Rb2CuBrCl2I (Amm2)

This crystal was built from Rb2PdCl3I (Amm2; itself a constructed crystal) by replacing 33.3% of the Cl by Br in an ordered pattern, then replacing Pd by Cu.

How was it computed?
Structure relaxed by HSE06 in the program VASP. Relaxed separately: r2SCAN (VASP).

Computing times, on virtual CPUs of a shared Intel Xeon server
Method | k-points | One run
HSE06 (VASP) | 4×2×2 | not given
r2SCAN (VASP) | 6×4×4 | not given
revTPSS (VASP) | 6×4×4 | not given
M08-SO (VASP) | 3×2×2 | not given
PBEsol+DMFT (w2dynamics) | 8×4×4 | 12 min on 8 CPUs
One run is the wall time to compute the 7-atom cell from scratch, at fixed geometry with those k-points, plus any analysis of its bands, orbitals and charges, which differs between methods. Semilocal runs correct the energies, forces and stresses of HSE06 (VASP) for a coarse k-mesh, and a single run's time leaves them out. DMFT's k-points and times are for primitive cells, which can have fewer atoms, and one run covers its bands and all the iterations of its loop.

Spin-orbit coupling is left out of the properties listed below, though the crystal holds I. The formation energy's elemental references include the Br2 molecule and the I2 molecule. The HSE06 k-mesh is coarse, which can put its gap about 0.05 eV off. Bulk Rb2CuBrCl2I was computed with parallel spins. At its relaxed geometry under PBEsol, one antiparallel start ends about 25 meV per magnetic atom lower, so the moment, gap and stability given are not the ground state's. That test may not hold for HSE06, which finds much larger moments. A review of the runs doubts the band gap and spin moment per atom from revTPSS (VASP), as the run may have ended in a false, metastable or unconverged electronic or spin state.

Where are the atoms?
The crystal is orthorhombic (Amm2). Its primitive cell in JSON:
{"lattice_angstrom": [[4.5211, 0.0, 0.0], [0.0, 5.796, 5.0355], [0.0, -5.796, 5.0355]], "species": ["Br", "Cl", "Cl", "Rb", "Rb", "Cu", "I"], "fractional": [[0.5, 0.009, 0.009], [0.5, 0.4494, 0.0589], [0.5, 0.0589, 0.4494], [0.0, 0.2362, 0.763], [0.0, 0.763, 0.2362], [0.5, 0.255, 0.255], [0.5, 0.5175, 0.5175]]}

What is known of its stability?
At 0 K, the machine-learned potential PET-OMat-S finds no imaginary vibration in a supercell of 56 atoms.

What does the calculation predict?
Property | Method and value
Band gap (eV) | HSE06 gives 1.87, r2SCAN gives 0.57
Formation energy (eV/atom) | HSE06 gives −1.363, r2SCAN gives −1.457
Spin moment per atom (μB) | HSE06 gives 0.14, r2SCAN gives 0.14
Volume per atom (Å³) | HSE06 gives 37.70, r2SCAN gives 36.11

In HSE06 the valence edge is mainly I p and Cl p; the conduction edge is mainly Cu d. In GPAW, PBEsol converged to another spin state. M08-SO typically makes a semiconductor's gap 1.7 eV too wide. The hybrid M08-SO in the program VASP disagrees on the band gap, giving 4.80 eV. RevTPSS in the program VASP disagrees on the band gap, giving 0.00 eV. Dynamical mean-field theory (PBEsol+DMFT in w2dynamics; U = 9.4 eV and J = 0.98 eV on Cu d; a static U of 3 eV on Br p and 4 eV on Cl p and 3 eV on I p) describes the paramagnet at 600 K. Such results depend on U and J, and some true Mott insulators stay metals. The paramagnet is a Fermi liquid. It has a mass enhancement of 1.0 and no large unscreened d moment.